Relaxed structures: Fm-3m Au(111) on C2/c Bi2Ti4O11(201)

18 cells of Au(111) on 2 of Bi2Ti4O11(201), with [3-2-1] along [010]; the film is strained by +3.0% and −4.9% in the plane and +1.3% along its normal. The learned potential PET-MAD placed the film on the substrate, for up to three pairs of terminations. DFT then relaxed up to 6 Å on each side of the interface, with the rest of the substrate held and the rest of the film rigid, and the same atoms of each slab alone.

The strained slab of Fm-3m Au(111) alone (Au90), relaxed in r2SCAN+rVV10:
90
Lattice="-7.6026 0 0 -1.9007 -16.9789 0 0 0 23.04" pbc="T T F"
Au -6.265 -16.563 6.74
Au -3.625 -15.62 6.74
Au -8.588 -14.677 6.74
Au -5.949 -13.733 6.74
Au -3.308 -12.79 6.74
Au -8.271 -11.847 6.74
Au -5.631 -10.903 6.74
Au -2.991 -9.96 6.74
Au -7.953 -9.018 6.74
Au -5.313 -8.074 6.74
Au -2.673 -7.13 6.741
Au -7.636 -6.188 6.74
Au -4.996 -5.244 6.74
Au -2.356 -4.301 6.74
Au -7.319 -3.358 6.74
Au -4.68 -2.414 6.74
Au -2.041 -1.471 6.74
Au -7.004 -0.528 6.74
Au -7.893 -16.172 9.146
Au -5.253 -15.229 9.146
Au -2.613 -14.286 9.146
Au -7.576 -13.342 9.146
Au -4.936 -12.399 9.146
Au -2.296 -11.456 9.146
Au -7.259 -10.513 9.146
Au -4.619 -9.569 9.146
Au -1.979 -8.626 9.146
Au -6.942 -7.683 9.146
Au -4.303 -6.739 9.146
Au -1.663 -5.796 9.146
Au -6.625 -4.853 9.146
Au -3.985 -3.909 9.146
Au -1.345 -2.967 9.146
Au -6.308 -2.023 9.146
Au -3.668 -1.08 9.146
Au -1.029 -0.137 9.146
Au -4.574 -16.739 11.52
Au -1.934 -15.796 11.52
Au -6.897 -14.852 11.52
Au -4.257 -13.909 11.52
Au -1.617 -12.966 11.52
Au -6.58 -12.023 11.52
Au -3.94 -11.079 11.52
Au -1.301 -10.136 11.52
Au -6.264 -9.193 11.52
Au -3.624 -8.25 11.52
Au -0.984 -7.306 11.52
Au -5.947 -6.363 11.52
Au -3.307 -5.42 11.52
Au -0.667 -4.477 11.52
Au -5.63 -3.533 11.52
Au -2.99 -2.59 11.52
Au -0.35 -1.647 11.52
Au -5.313 -0.704 11.52
Au -6.228 -16.411 13.924
Au -3.588 -15.467 13.924
Au -8.55 -14.524 13.924
Au -5.911 -13.581 13.924
Au -3.271 -12.638 13.924
Au -8.234 -11.694 13.924
Au -5.594 -10.751 13.924
Au -2.954 -9.808 13.924
Au -7.917 -8.865 13.924
Au -5.277 -7.921 13.924
Au -2.637 -6.978 13.924
Au -7.6 -6.035 13.924
Au -4.96 -5.092 13.924
Au -2.321 -4.148 13.924
Au -7.283 -3.205 13.924
Au -4.644 -2.262 13.924
Au -2.004 -1.318 13.924
Au -6.967 -0.375 13.924
Au -7.876 -16.08 16.392
Au -5.236 -15.137 16.392
Au -2.596 -14.194 16.392
Au -7.559 -13.251 16.392
Au -4.919 -12.307 16.392
Au -2.279 -11.364 16.392
Au -7.242 -10.421 16.392
Au -4.602 -9.477 16.392
Au -1.963 -8.534 16.392
Au -6.925 -7.591 16.392
Au -4.286 -6.648 16.392
Au -1.646 -5.704 16.392
Au -6.609 -4.761 16.392
Au -3.969 -3.818 16.392
Au -1.329 -2.874 16.392
Au -6.292 -1.931 16.392
Au -3.652 -0.988 16.392
Au -1.012 -0.045 16.392
